Relaxed structures: amorphous SiO2/HfO2 with an oxide layer of 50% Ac and 50% Tm

Each slab has the added oxide between SiO2 below and HfO2 above. Learned potentials melted, quenched and relaxed it. DFT then relaxed only its middle, for up to 12 steps.

A slab (Ac4Hf24O108Si24Tm4), relaxed in r2SCAN:
164
Lattice="10.5 0 0 0 10.5 0 0 0 29" pbc="T T F"
O 2.17 0.05 5.098
O 4.675 0.869 5.123
O 9.89 1.242 5.057
O 7.197 1.579 5.3
O 4.207 8.718 5.46
O 5.341 3.475 5.579
Si 3.661 10.243 5.728
Si 0.76 0.581 5.751
Si 5.706 1.906 5.843
O 4.379 6.017 5.837
O 2.787 3.875 5.94
Si 8.631 1.666 6.051
Si 4.265 4.461 6.292
Si 4.683 7.5 6.45
O 0.191 9.733 6.457
O 8.65 3.185 6.64
O 0.354 4.46 6.608
O 1.183 1.843 6.676
O 6.298 7.531 6.712
Si 1.56 3.396 6.887
O 8.454 5.859 7.015
Si 9.352 4.511 7.244
O 8.646 0.603 7.293
O 3.704 10.429 7.353
O 5.608 1.663 7.46
Si 7.62 7.162 7.599
O 8.622 8.437 7.596
Si 9.533 9.768 7.6
O 3.813 7.754 7.806
O 4.452 4.374 7.917
Si 4.726 0.668 8.383
O 2.054 3.38 8.432
O 9.582 4.357 8.84
Si 3.277 4.262 9.05
O 7.1 6.909 9.115
O 10.173 9.977 9.07
O 2.679 5.753 9.155
Si 3.33 7.216 9.25
O 5.682 10.127 9.159
O 3.839 1.393 9.518
O 2.113 8.017 9.961
O 10.292 6.546 10.089
O 4.649 7.214 10.179
Si 9.94 4.938 10.294
Si 6.235 7.237 10.434
O 1.732 0.183 10.525
O 3.923 3.873 10.476
Si 0.163 10.296 10.584
Si 5.848 10.144 10.782
Si 3.16 0.776 10.866
Si 0.877 7.453 10.88
O 0.819 4.333 10.995
O 6.579 8.708 11.099
O 8.748 4.582 11.252
O 6.8 0.717 11.423
O 0.108 8.814 11.381
O 4.309 10.224 11.434
O 9.737 0.721 11.487
O 6.634 6.233 11.596
O 2.969 1.919 11.991
Si 3.785 3.361 12.023
O 1.396 6.597 12.163
Ac 7.683 2.883 12.397
Si 1.306 4.973 12.417
O 5.16 2.974 12.738
O 2.791 4.401 12.798
Ac 8.472 9.692 12.972
Si 6.744 6.377 13.21
O 0.296 4.612 13.615
O 7.136 4.909 13.71
O 5.259 6.862 13.736
O 7.721 7.538 13.802
O 7.188 0.902 14.09
Ac 4.8 0.993 14.478
Si 4.715 6.285 15.149
O 4.738 4.652 15.158
O 1.611 0.307 15.275
O 8.533 2.973 15.306
Hf 9.938 4.471 15.404
O 3.191 2.451 15.618
O 3.266 6.651 15.636
O 8.923 9.592 15.608
Tm 6.813 4.313 15.77
O 8.514 5.739 15.875
Si 1.853 1.677 16.038
Tm 7.871 0.995 16.131
O 0.724 2.88 16.13
Tm 2.759 4.606 16.137
Tm 7.842 7.744 16.097
O 5.898 9.797 16.084
O 0.782 5.672 16.256
O 5.928 6.544 16.293
O 6.08 2.296 16.393
Ac 0.48 9.553 17.138
O 1.799 1.267 17.67
O 9.454 7.551 17.815
O 9.531 1.19 17.87
O 9.615 4.306 18.038
O 4.299 4.417 18.006
O 6.795 4.453 18.01
O 1.665 7.681 17.953
Hf 5.443 9.634 17.986
O 4.367 0.916 18.06
O 1.717 4.325 18.111
O 4.342 7.878 18.149
Hf 0.502 6.095 18.239
Hf 5.603 2.637 18.343
O 6.909 8.13 18.268
O 6.974 0.462 18.352
Hf 0.425 2.716 18.392
Hf 5.623 6.229 18.433
Hf 8.237 4.394 19.543
O 1.86 9.73 19.505
Hf 3.002 0.853 19.588
Hf 8.439 0.976 19.584
Hf 8.443 7.744 19.563
Hf 2.893 7.943 19.565
O 7.144 2.636 19.684
Hf 3.017 4.383 19.664
O 7.131 6.136 19.811
O 1.833 2.565 19.882
O 1.87 6.111 19.865
O 4.39 2.67 20.045
O 9.663 6.106 20.012
O 9.242 9.611 19.957
O 4.417 9.679 20.05
O 9.651 2.652 20.06
O 4.404 6.076 20.06
O 3.21 0.884 21.719
O 8.46 0.881 21.712
O 3.219 4.377 21.718
O 8.47 4.37 21.714
O 3.212 7.886 21.722
O 8.464 7.88 21.715
O 0.488 0.881 21.913
O 5.738 0.88 21.914
O 0.497 4.378 21.906
O 5.747 4.379 21.906
O 0.49 7.88 21.913
O 5.739 7.881 21.916
Hf 4.626 2.631 22.201
Hf 9.876 2.63 22.198
Hf 4.63 6.128 22.202
Hf 9.881 6.126 22.197
Hf 4.623 9.632 22.207
Hf 9.875 9.631 22.199
Hf 1.959 0.882 23.303
Hf 7.211 0.879 23.299
Hf 1.963 4.378 23.3
Hf 7.214 4.375 23.297
Hf 1.961 7.88 23.304
Hf 7.214 7.878 23.299
O 0.812 2.634 23.728
O 3.254 2.631 23.675
O 6.064 2.632 23.727
O 8.504 2.625 23.672
O 0.817 6.128 23.726
O 3.258 6.129 23.671
O 6.069 6.127 23.727
O 8.509 6.125 23.665
O 0.812 9.631 23.726
O 3.252 9.636 23.679
O 6.064 9.63 23.729
O 8.504 9.63 23.669

A slab (Ac4Hf24O108Si24Tm4), relaxed in r2SCAN:
164
Lattice="10.5 0 0 0 10.5 0 0 0 30" pbc="T T F"
O 8.114 7.74 5.548
O 2.688 8.373 5.451
O 5.634 8.903 5.49
O 8.917 5.226 5.783
O 0.233 7.231 5.772
O 9.83 2.774 5.995
O 2.514 5.866 6.12
O 7.098 3.295 6.199
Si 9.237 6.753 6.211
Si 4.132 8.754 6.152
O 1.936 1.716 6.271
Si 1.753 7.309 6.298
Si 7.04 8.724 6.295
O 4.945 4.82 6.441
O 4.581 2.198 6.46
Si 8.638 3.799 6.496
O 7.721 10.191 6.514
Si 0.407 1.832 6.822
O 3.812 10.216 6.76
O 10.269 0.332 6.867
Si 5.612 3.394 6.864
Si 3.354 1.25 6.972
Si 3.883 5.871 7.016
O 4.424 7.41 7.041
Si 8.854 0.055 7.626
O 9.16 6.843 7.834
O 6.888 8.104 7.816
O 1.863 7.658 7.918
O 8.757 3.938 8.123
O 0.353 2.418 8.361
O 3.043 1.366 8.54
O 8.46 1.379 8.476
O 5.71 3.415 8.469
O 3.432 5.638 8.571
Si 8.254 7.881 8.688
O 9.001 9.326 8.671
Si 9.342 2.672 8.954
Si 2.546 6.866 9.196
O 5.518 0.484 9.581
Si 3.995 1.013 9.793
O 3.444 8.131 9.783
Si 5.436 3.418 10.121
O 7.853 7.377 10.134
O 1.723 6.313 10.433
O 4.066 2.472 10.528
O 9.496 2.907 10.539
O 7.956 0.16 10.8
Si 6.524 0.8 10.857
O 6.566 2.451 10.883
O 5.182 4.772 10.874
O 3.426 10.498 10.923
Si 3.332 8.821 11.235
O 10.022 8.13 11.442
Si 8.608 7.284 11.526
O 8.922 5.739 11.816
O 1.814 9.134 11.836
Si 10.221 2.822 11.995
O 1.213 3.427 12.121
Ac 3.167 5.387 12.088
O 5.812 0.168 12.243
O 4.05 7.949 12.339
O 10.408 1.276 12.505
Si 0.749 8.198 12.538
Tm 8.997 10.155 12.457
O 7.857 8.087 12.708
Ac 2.544 1.512 12.956
O 9.175 3.515 13.093
Si 8.6 5.014 13.225
O 1.223 6.906 13.374
O 3.678 3.399 13.565
O 7.034 5.198 13.623
O 0.047 9.063 13.767
Si 6.095 10.462 13.864
O 7.678 0.431 14
O 9.242 5.918 14.416
O 4.944 0.887 14.535
Ac 5.837 3.226 14.484
Tm 7.297 7.237 14.608
O 6.099 9.09 14.787
Hf 0.043 7.329 15.12
O 8.868 8.268 15.663
O 1.24 1.396 15.94
O 8.248 2.474 15.917
O 4.074 5.386 15.966
O 1.155 5.729 15.967
Ac 9.273 0.179 16.069
O 1.293 8.435 16.294
Hf 2.817 6.857 16.398
O 3.837 8.615 16.381
Tm 1.024 3.556 16.49
O 6.432 7.219 16.656
O 5.354 3.087 16.816
O 7.666 4.882 16.763
Hf 5.675 9.127 16.936
Tm 2.426 10.254 16.859
Si 8.299 3.437 17.178
O 7.114 0.071 17.481
Si 7.07 6.122 17.701
O 4.416 0.247 17.806
O 9.833 3.481 17.796
Hf 4.338 4.537 17.832
O 2.424 3.533 17.967
O 3.128 6.375 18.247
Hf 5.802 1.768 18.302
O 8.347 6.763 18.398
O 7.632 2.773 18.541
O 5.89 5.505 18.581
O 9.558 10.046 18.586
O 2.052 10.024 18.903
O 5.842 8.786 18.955
O 4.535 2.973 19.219
O 0.578 5.627 19.327
Hf 7.607 9.897 19.521
O 0.699 1.962 19.823
Hf 2.574 2.866 19.907
Hf 9.386 2.863 19.91
Hf 4.22 9.927 19.891
O 6.006 0.612 19.974
Hf 2.162 6.591 20.006
Hf 9.49 6.57 19.994
Hf 0.393 10.031 20.019
O 0.601 8.04 20.191
O 8.622 1.092 20.473
O 8.747 4.694 20.484
O 2.908 4.754 20.513
O 3.326 8.237 20.508
O 8.437 8.366 20.522
O 3.252 1.104 20.551
O 4.616 2.97 22.135
O 9.867 2.962 22.137
O 4.622 6.462 22.135
O 9.871 6.465 22.134
O 4.621 9.96 22.137
O 9.87 9.962 22.136
O 2.091 2.963 22.332
O 7.341 2.964 22.331
O 2.097 6.465 22.326
O 7.346 6.465 22.334
O 2.094 9.964 22.332
O 7.344 9.962 22.328
Hf 3.207 1.214 22.621
Hf 8.458 1.214 22.621
Hf 3.209 4.714 22.619
Hf 8.458 4.714 22.62
Hf 3.213 8.215 22.62
Hf 8.462 8.214 22.622
Hf 0.621 2.962 23.721
Hf 5.87 2.964 23.718
Hf 0.628 6.463 23.716
Hf 5.875 6.463 23.72
Hf 0.625 9.961 23.72
Hf 5.878 9.962 23.719
O 1.771 1.212 24.148
O 4.581 1.219 24.089
O 7.021 1.212 24.144
O 9.83 1.214 24.093
O 1.771 4.714 24.142
O 4.578 4.717 24.095
O 7.02 4.712 24.145
O 9.831 4.716 24.091
O 1.777 8.212 24.143
O 4.586 8.213 24.095
O 7.027 8.215 24.146
O 9.837 8.215 24.094

A slab (Ac4Hf24O108Si24Tm4), relaxed in r2SCAN:
164
Lattice="10.5 0 0 0 10.5 0 0 0 30" pbc="T T F"
O 8.064 9.692 5.463
O 6.904 7.275 5.704
O 8.141 2.042 5.904
O 1.685 6.778 5.974
O 9.667 7.594 5.979
O 1.143 9.414 5.968
O 4.306 6.373 6.101
Si 8.178 8.204 6.168
O 1.596 1.596 6.282
O 2.412 4.269 6.342
Si 8.206 0.493 6.458
Si 0.683 7.931 6.502
Si 2.838 5.842 6.628
O 10.346 3.455 6.657
Si 0.858 0.258 6.85
Si 5.647 7.048 6.757
Si 1.409 3.101 6.915
O 9.749 0.4 6.972
Si 8.802 3.103 6.981
O 8.108 4.556 7.156
O 5.395 8.51 7.486
O 6.993 0.261 7.553
O 7.948 8.412 7.789
O 6.148 6.028 7.905
O 0.767 7.976 8.132
O 2.857 6.079 8.222
Si 6.639 9.309 8.221
O 8.52 2.298 8.377
O 1.36 10.481 8.373
O 1.627 2.932 8.502
Si 7.375 5.182 8.473
Si 0.899 9.18 9.223
O 6.852 3.969 9.407
O 8.212 6.114 9.534
Si 7.515 2.526 9.618
O 6.425 1.427 9.789
Si 2.671 6.542 9.754
O 6.226 9.417 9.764
Si 1.511 3.615 10.022
O 2.107 8.097 9.988
O 1.875 5.189 10.266
O 10.275 9.435 10.307
O 10.456 3.684 10.532
O 4.112 6.382 10.51
O 4.281 0.661 10.62
Si 5.834 0.223 10.684
O 8.287 2.513 11.042
O 2.355 2.597 10.975
Si 8.029 6.46 11.12
O 6.515 7.006 11.506
Si 3.18 1.314 11.598
O 2.137 0.058 11.728
Si 9.309 3.64 11.662
O 9.107 7.525 11.657
Si 4.827 7.011 11.812
O 8.432 5.039 11.932
Si 10.058 8.864 11.857
O 3.969 8.441 11.989
O 6.46 0.048 12.135
O 1.041 8.394 12.43
Si 2.512 9.137 12.459
O 9.281 9.946 12.708
O 9.676 2.926 13.04
Tm 8.06 1.215 13.061
O 3.717 1.691 13.056
O 4.832 6.368 13.272
O 6.598 2.902 13.443
O 2.924 9.57 13.973
O 3.217 3.882 14.337
Ac 6.515 8.626 14.266
Ac 1.251 2.499 14.446
Hf 4.917 2.719 14.476
Tm 7.426 4.648 14.467
O 7.353 0.379 14.808
O 10.379 4.927 15.024
O 2.178 7.291 14.981
Tm 3.828 5.704 15.126
Si 3 8.663 15.318
O 0.362 0.635 15.435
O 5.549 4.445 15.352
O 7.488 6.653 15.357
O 4.485 8.088 15.677
O 8.392 3.362 15.872
O 5.3 1.631 16.128
Si 9.652 4.243 16.291
Tm 0.656 6.672 16.309
O 9.689 8.31 16.284
O 7.019 9.089 16.621
O 2.422 9.508 16.552
Hf 7.182 0.553 16.768
O 2.273 5.227 16.819
Hf 0.341 9.916 16.906
O 2.865 2.669 16.987
O 0.341 3.333 17.015
Hf 8.065 7.413 17.201
O 9.348 5.478 17.334
Si 1.885 3.823 17.533
O 8.948 0.3 17.712
O 1.054 7.894 18.039
Hf 4.579 2.166 18.06
O 5.83 0.384 18.337
O 6.342 3.162 18.343
O 6.425 7.336 18.545
Ac 4.141 8.55 18.604
O 0.77 0.315 18.665
O 1.584 3.972 19.116
O 9.022 7.516 19.097
O 4.094 3.851 19.239
O 3.496 0.985 19.317
Ac 9.577 4.005 19.69
O 2.716 6.569 19.659
Hf 9.431 0.364 19.76
O 8.047 1.768 20.034
Hf 0.916 7.627 19.974
Hf 6.058 4.043 20.105
O 7.615 5.386 20.224
Hf 7.384 7.5 20.248
O 2.48 9.062 20.214
O 7.939 9.586 20.249
Hf 1.917 0.422 20.297
Hf 6.415 0.451 20.302
Hf 2.895 4.863 20.457
O 0.186 1.859 20.689
O 0.307 5.785 20.744
O 5.465 9.149 20.681
O 5.458 2.203 20.812
O 4.92 5.585 20.815
O 0.059 9.379 20.758
O 1.435 0.452 22.374
O 6.684 0.458 22.381
O 1.435 3.958 22.375
O 6.691 3.955 22.383
O 6.69 7.448 22.379
O 1.439 7.454 22.374
O 4.159 0.457 22.576
O 9.405 0.455 22.566
O 4.16 3.954 22.568
O 9.411 3.958 22.579
O 4.163 7.454 22.576
O 9.412 7.458 22.571
Hf 0.02 2.204 22.855
Hf 5.275 2.207 22.866
Hf 0.026 5.709 22.86
Hf 5.277 5.704 22.862
Hf 0.024 9.208 22.856
Hf 5.273 9.206 22.863
Hf 2.684 0.454 23.961
Hf 7.938 0.454 23.963
Hf 2.687 3.954 23.959
Hf 7.939 3.955 23.969
Hf 2.687 7.454 23.962
Hf 7.94 7.455 23.964
O 1.388 2.204 24.327
O 6.641 2.209 24.342
O 1.389 5.71 24.337
O 6.642 5.704 24.341
O 1.392 9.207 24.331
O 6.644 9.204 24.333
O 3.829 2.209 24.387
O 9.083 2.2 24.383
O 3.832 5.7 24.382
O 9.085 5.71 24.387
O 3.833 9.204 24.387
O 9.086 9.207 24.384

A slab (Ac4Hf24O108Si24Tm4), relaxed in r2SCAN:
164
Lattice="10.5 0 0 0 10.5 0 0 0 30" pbc="T T F"
O 3.106 8.949 5.379
O 0.48 10.253 5.408
O 5.95 8.423 5.531
O 4.925 0.256 5.86
O 8.492 9.428 5.967
O 8.967 1.576 6.109
Si 4.584 9.181 6.057
Si 1.683 9.349 6.102
O 7.892 6.78 6.205
Si 9.61 0.079 6.287
Si 7.364 8.308 6.375
O 0.907 7.991 6.496
O 6.48 2.259 6.623
O 8.209 4.13 6.799
O 10.202 5.732 6.918
Si 8.014 2.541 7.031
Si 5.309 1.259 7.064
Si 8.597 5.654 7.149
O 3.987 2.076 7.433
O 2.145 10.183 7.414
Si 0.682 6.831 7.574
O 4.511 8.769 7.651
O 10.131 0.107 7.844
O 2.105 6.207 7.946
O 7.072 8.589 7.958
O 5.833 0.377 8.327
Si 1.116 0.447 8.408
O 1.533 2.036 8.393
O 8.243 2.182 8.603
Si 3.064 2.583 8.631
Si 5.747 9.278 8.597
O 3.358 4.165 8.698
O 8.265 6.064 8.699
O 0.012 7.313 8.979
Si 2.675 5.5 9.265
Si 9.224 6.737 9.801
O 1.285 10.37 9.882
O 3.609 1.884 9.993
O 5.56 8.762 10.064
Si 8.697 2.249 10.17
O 1.475 4.89 10.174
O 3.397 6.66 10.157
O 10.016 3.186 10.276
O 8.335 7.83 10.593
O 9.079 0.71 10.651
O 9.661 5.725 10.992
Si 0.221 4.435 11.069
O 7.648 2.748 11.323
Si 1.636 10.037 11.396
O 5.309 0.406 11.502
Si 4.002 1.384 11.462
O 1.76 8.427 11.526
Si 3 7.33 11.615
Si 5.399 9.294 11.556
O 2.95 0.246 11.955
Si 8.091 8.203 12.126
Si 9.463 0.286 12.165
O 4.281 8.283 12.175
O 0.563 0.234 12.389
O 6.752 9.032 12.371
O 4.02 2.573 12.501
O 0.423 4.239 12.617
O 9.291 9.194 12.555
O 2.774 6.224 12.691
Si 7.72 2.545 12.987
O 8.689 1.207 13.211
O 8.048 6.984 13.209
O 6.28 2.153 13.592
O 5.189 4.612 13.693
Si 4.912 3.054 13.823
O 8.343 3.742 13.804
Tm 9.602 5.362 13.822
Tm 4.28 6.4 14.177
Tm 0.459 8.853 14.571
O 2.49 8.23 14.727
Si 7.539 7.481 14.799
O 5.947 7.688 14.879
O 0.069 6.794 15.075
O 4.198 2.493 15.155
O 8.62 8.62 15.199
Ac 3.644 10.368 15.231
O 1.254 0.202 15.255
O 7.937 6.182 15.697
O 4.096 5.709 16.205
Ac 2.05 6.852 16.82
Ac 0.011 1.041 17.028
Hf 9.242 7.298 16.968
O 4.023 8.562 17.036
O 0.231 8.751 17.092
Tm 5.576 7.022 17.222
O 3.709 0.715 17.419
O 10.468 5.74 17.428
O 1.185 2.986 17.538
O 7.342 8.168 17.502
Ac 3.789 3.251 17.571
O 5.856 2.622 18.732
O 8.976 2.705 18.71
O 5.94 5.398 18.729
Hf 3.803 9.647 18.708
Hf 0.202 4.196 18.826
O 1.737 0.094 18.905
O 2.084 5.149 18.906
O 9.241 7.879 19.023
O 5.744 10.428 18.99
O 9.129 10.425 18.967
O 8.833 5.225 19.078
O 2.265 8.021 19.222
Hf 7.327 3.85 19.321
O 5.196 7.963 19.291
Hf 7.32 9.129 19.318
Hf 0.388 9.063 19.44
O 3.672 2.373 20.129
O 0.431 2.449 20.296
Hf 5.545 1.378 20.373
Hf 2.067 1.299 20.543
Hf 9.091 1.358 20.453
Hf 2.004 6.373 20.485
Hf 5.657 6.42 20.482
Hf 9.08 6.534 20.564
O 7.348 7.675 20.707
O 7.349 2.465 20.792
O 0.303 5.15 20.858
O 0.349 7.657 20.875
O 3.782 10.4 20.852
O 7.254 5.132 21.013
O 3.845 5.635 20.976
O 0.267 10.426 21.009
O 7.4 10.46 20.957
O 2.067 1.121 22.618
O 5.569 1.121 22.622
O 9.069 1.122 22.622
O 2.07 6.373 22.627
O 5.569 6.369 22.625
O 9.072 6.373 22.624
O 2.072 3.845 22.817
O 5.571 3.842 22.818
O 9.072 3.846 22.822
O 2.072 9.094 22.82
O 5.572 9.092 22.816
O 9.07 9.094 22.818
Hf 0.321 4.96 23.109
Hf 3.822 4.959 23.107
Hf 7.322 4.957 23.106
Hf 0.32 10.209 23.103
Hf 3.822 10.207 23.102
Hf 7.322 10.208 23.105
Hf 2.071 2.37 24.204
Hf 5.57 2.37 24.208
Hf 9.071 2.37 24.207
Hf 2.07 7.623 24.212
Hf 5.571 7.621 24.208
Hf 9.07 7.622 24.209
O 0.321 1.075 24.575
O 3.82 1.075 24.573
O 7.322 1.074 24.579
O 0.324 3.516 24.631
O 3.821 3.516 24.632
O 7.32 3.516 24.634
O 0.32 6.327 24.583
O 3.822 6.325 24.58
O 7.321 6.326 24.578
O 0.32 8.769 24.631
O 3.822 8.768 24.632
O 7.319 8.767 24.633

A slab (Ac4Hf24O108Si24Tm4), relaxed in r2SCAN:
164
Lattice="10.5 0 0 0 10.5 0 0 0 29" pbc="T T F"
O 5.563 3.87 5.006
O 8.309 4.967 5.02
O 2.836 3.386 5.24
O 0.028 6.51 5.279
O 0.514 9.245 5.395
O 0.252 3.848 5.503
O 1.137 1.319 5.698
Si 7.028 4.199 5.708
Si 9.777 5.136 5.742
O 6.629 0.207 5.9
O 9.182 0.542 5.919
O 7.637 2.713 5.916
Si 4.324 3.213 5.882
O 4.456 1.588 6.011
Si 1.472 2.885 5.976
Si 0.607 7.782 6.109
O 4.326 9.26 6.059
Si 0.201 0.11 6.231
Si 7.81 1.194 6.416
O 2.194 7.564 6.428
Si 5.103 0.162 6.452
O 6.644 5.121 7.003
Si 3.623 8.075 6.998
O 4.559 6.758 7.212
O 4.365 4.037 7.304
O 9.522 5.233 7.329
O 10.154 7.907 7.433
O 1.792 2.909 7.568
Si 5.218 5.362 7.771
O 0.399 10.289 7.852
O 7.838 1.337 8.017
O 5.194 0.178 8.06
O 3.38 8.829 8.424
Si 10.381 8.952 8.665
Si 9.402 4.737 8.881
Si 1.579 3.061 9.151
O 8.146 3.684 9.228
O 0.222 3.886 9.239
O 5.581 5.48 9.316
Si 7.671 2.155 9.388
O 1.079 8.284 9.427
Si 5.423 0.561 9.607
O 6.051 2.067 9.724
O 9.22 9.381 9.716
O 2.834 3.836 9.892
O 1.494 1.647 9.971
O 9.213 5.886 9.956
Si 3.792 8.93 9.989
O 5.066 7.942 10.122
O 4.025 0.031 10.305
O 8.556 1.37 10.499
O 6.44 10.185 10.525
O 1.739 6.03 10.556
Si 5.453 6.45 10.612
Si 1.437 7.577 10.778
Si 2.84 4.959 11.043
Si 9.034 10.391 10.991
O 2.782 8.415 11.194
O 4.178 5.793 11.372
Si 0.947 1.569 11.509
O 6.681 6.42 11.611
O 0.022 0.166 11.674
O 0.194 2.918 11.834
Tm 8.427 5.41 11.834
O 0.204 7.722 11.791
O 8.127 9.792 12.218
Si 6.502 10.114 12.187
O 2.494 4.396 12.518
O 2.024 1.166 12.701
O 6.148 1.051 12.878
O 5.404 9.143 12.88
O 8.095 3.713 13.16
Si 0.283 7.229 13.332
O 9.857 5.913 13.512
O 1.859 6.769 13.6
Tm 3.991 1.029 13.658
Tm 10.244 3.478 13.802
Si 2.551 5.255 13.907
Hf 0.768 10.368 14.043
Tm 4.034 7.957 14.05
O 10.022 1.409 14.183
O 4.857 2.879 14.186
O 10.471 8.541 14.172
Hf 6.823 2.625 14.284
O 2.72 9.668 14.422
O 3.929 5.75 14.553
O 1.606 4.382 14.863
O 7.56 1.119 15.43
O 3.47 1.27 15.763
O 9.663 3.374 15.88
O 4.733 8.681 15.865
O 0.41 0.034 16.016
O 6.673 3.681 16.002
Hf 9.287 1.465 16.241
Ac 4.114 3.726 16.483
Ac 0.05 5.67 16.473
O 8.951 7.936 16.552
Hf 3.377 10.008 16.603
O 1.457 7.698 16.917
Hf 10.408 8.926 17.3
Ac 6.735 8.892 17.461
O 4.904 0.076 17.83
O 1.954 4.746 17.783
O 5.608 5.325 17.805
Hf 7.204 3.98 17.912
O 9.037 10.45 17.862
O 8.729 5.334 17.966
O 8.507 2.398 18.122
O 1.965 9.993 18.103
O 5.732 2.743 18.57
O 4.485 7.752 18.814
O 10.205 7.765 19.041
O 3.149 2.359 19.251
O 0.463 2.344 19.384
Ac 2.204 7.521 19.401
O 7.175 7.477 19.353
Hf 5.165 1.147 19.509
Hf 8.996 1.099 19.54
Hf 1.795 3.949 19.518
Hf 5.446 6.23 19.547
Hf 1.845 0.82 19.608
Hf 8.86 6.404 19.633
O 7.074 0.331 19.919
O 7.176 4.983 20.085
O 0.209 5.164 20.118
O 3.529 5.225 20.094
O 0.076 10.378 20.137
O 3.588 10.392 20.192
O 1.856 1.165 21.737
O 5.361 1.163 21.736
O 8.859 1.167 21.737
O 1.865 6.416 21.75
O 5.364 6.415 21.75
O 8.867 6.42 21.756
O 1.86 3.889 21.942
O 5.363 3.888 21.939
O 8.862 3.892 21.945
O 1.865 9.136 21.934
O 5.363 9.134 21.935
O 8.864 9.138 21.942
Hf 0.113 5.007 22.238
Hf 3.612 5.004 22.23
Hf 7.112 5.006 22.235
Hf 0.114 10.254 22.218
Hf 3.614 10.252 22.216
Hf 7.112 10.252 22.221
Hf 1.859 2.414 23.325
Hf 5.361 2.414 23.323
Hf 8.86 2.414 23.326
Hf 1.866 7.669 23.332
Hf 5.363 7.668 23.333
Hf 8.866 7.671 23.339
O 0.108 1.119 23.694
O 3.611 1.121 23.688
O 7.109 1.119 23.693
O 0.121 6.373 23.713
O 3.616 6.372 23.705
O 7.114 6.373 23.71
O 0.11 3.561 23.759
O 3.61 3.562 23.754
O 7.109 3.561 23.758
O 0.117 8.817 23.752
O 3.614 8.817 23.753
O 7.112 8.816 23.754

A slab (Ac4Hf24O108Si24Tm4), relaxed in r2SCAN:
164
Lattice="10.5 0 0 0 10.5 0 0 0 30" pbc="T T F"
O 8.124 0.929 5.472
O 7.974 6.078 5.616
O 0.269 1.223 5.744
O 9.106 3.44 5.672
O 7.489 8.835 5.689
O 5.513 0.102 5.785
Si 9.298 1.867 6.11
Si 7.098 10.354 6.134
O 2.879 0.58 6.284
O 4.642 2.486 6.377
Si 8.251 4.642 6.394
O 5.643 7.14 6.409
Si 7.268 7.373 6.369
O 1.047 9.253 6.549
O 6.774 4.021 6.594
O 4.247 4.987 6.631
Si 1.318 0.357 6.664
Si 4.408 0.924 6.668
O 2.831 7.26 6.728
Si 5.257 3.793 7.063
Si 4.265 6.544 7.051
Si 1.547 7.996 7.455
O 7.22 0.104 7.745
O 9.171 1.807 7.73
O 0.276 7.023 7.737
O 9.016 5.047 7.784
O 8.074 7.434 7.803
O 1.049 0.831 8.201
O 4.71 0.629 8.258
Si 9.333 6.546 8.357
O 5.75 8.758 8.562
O 5.366 3.629 8.676
O 4.401 6.579 8.673
Si 6.03 10.327 8.799
Si 10.263 1.562 8.882
O 2.059 8.61 8.862
O 2.837 3.448 9.235
Si 4.945 7.792 9.636
O 0.296 2.88 9.673
Si 4.282 3.756 9.777
O 9.416 0.634 9.914
O 9.233 6.523 9.975
O 6.691 0.199 10.228
Si 1.565 3.593 10.334
Si 2.237 8.93 10.433
O 1.351 5.175 10.49
O 3.856 8.596 10.52
O 5.923 7.039 10.66
Si 8.155 0.536 10.948
O 1.592 10.268 10.945
O 4.887 4.04 11.166
O 1.285 7.771 11.158
Si 8.952 6.046 11.512
O 7.953 2.013 11.57
O 2.245 2.942 11.618
O 8.39 4.529 11.557
Si 1.358 6.247 11.759
O 8.589 9.993 12.088
O 7.88 6.983 12.296
Si 6.23 7.142 12.256
O 10.325 6.112 12.367
Si 8.103 3.272 12.545
Tm 0.287 9.56 12.623
Si 5.216 4.295 12.775
O 2.534 6.051 12.759
O 5.535 5.84 12.975
O 5.849 8.453 13.019
Si 2.694 2.753 13.188
O 6.553 3.45 13.187
O 3.312 1.263 13.297
O 2.384 9.103 13.285
O 3.983 3.713 13.573
O 9.003 3.102 13.849
Tm 7.623 9.129 14.034
Si 2.571 0.022 14.07
O 0.984 0.472 14.106
O 1.468 3.153 14.075
O 9.72 8.872 14.402
Ac 2.807 7.357 14.901
O 7.125 0.433 15.044
Hf 0.093 4.071 15.203
O 0.937 5.797 15.301
Tm 7.013 2.548 15.421
O 3.339 10.179 15.424
O 7.289 7.523 15.544
O 8.949 4.859 16.017
Ac 10.005 0.465 16.102
Ac 9.668 7.173 16.406
O 4.655 7.603 16.357
O 5.976 4.535 16.478
O 8.58 2.31 16.717
O 5.324 2.029 16.786
Hf 6.207 6.478 16.812
Ac 5.3 10.051 16.792
O 0.803 3.208 16.89
O 1.284 8.57 16.855
O 8.605 9.287 17.17
Tm 8.786 4.027 18.027
Hf 5.232 3.458 18.07
O 7.75 6.06 18.178
O 0.159 5.423 18.439
O 3.421 4.512 18.494
O 0.077 0.123 18.59
O 3.346 10.13 18.555
O 7.002 0.3 18.678
Hf 1.434 3.808 18.672
Hf 1.589 9.081 18.684
O 5.256 6.659 18.788
O 7.007 3.263 19.081
Hf 8.575 9.491 19.088
O 10.214 8.149 19.375
O 10.132 3 19.455
O 4.822 2.212 19.639
O 2.233 7.411 19.637
O 2.044 2.176 19.707
Hf 3.669 6.001 19.924
O 7.413 8.2 19.978
Hf 7.004 6.33 20.065
Hf 3.526 0.781 20.169
Hf 0.198 1.29 20.22
Hf 6.719 1.454 20.174
Hf 0.173 6.391 20.177
O 8.781 0.421 20.627
O 1.777 5.054 20.589
O 8.855 5.49 20.625
O 1.713 10.317 20.695
O 5.326 0.02 20.759
O 5.339 5.181 20.754
O 0.052 1.182 22.326
O 3.552 1.189 22.322
O 7.052 1.19 22.325
O 0.055 6.432 22.33
O 3.552 6.441 22.327
O 7.051 6.442 22.33
O 0.054 3.906 22.52
O 3.553 3.915 22.523
O 7.056 3.916 22.518
O 0.052 9.156 22.511
O 3.553 9.163 22.525
O 7.052 9.163 22.523
Hf 1.802 5.028 22.812
Hf 5.304 5.032 22.808
Hf 8.806 5.03 22.811
Hf 1.801 10.277 22.804
Hf 5.302 10.28 22.81
Hf 8.803 10.279 22.805
Hf 0.052 2.439 23.911
Hf 3.551 2.442 23.908
Hf 7.053 2.446 23.907
Hf 0.053 7.694 23.909
Hf 3.552 7.692 23.914
Hf 7.052 7.695 23.914
O 1.801 1.147 24.276
O 8.801 1.149 24.278
O 5.299 1.152 24.279
O 1.8 3.588 24.34
O 5.305 3.592 24.332
O 8.803 3.591 24.337
O 1.805 6.399 24.284
O 5.301 6.401 24.282
O 8.803 6.401 24.283
O 1.797 8.841 24.335
O 5.303 8.843 24.342
O 8.806 8.843 24.334
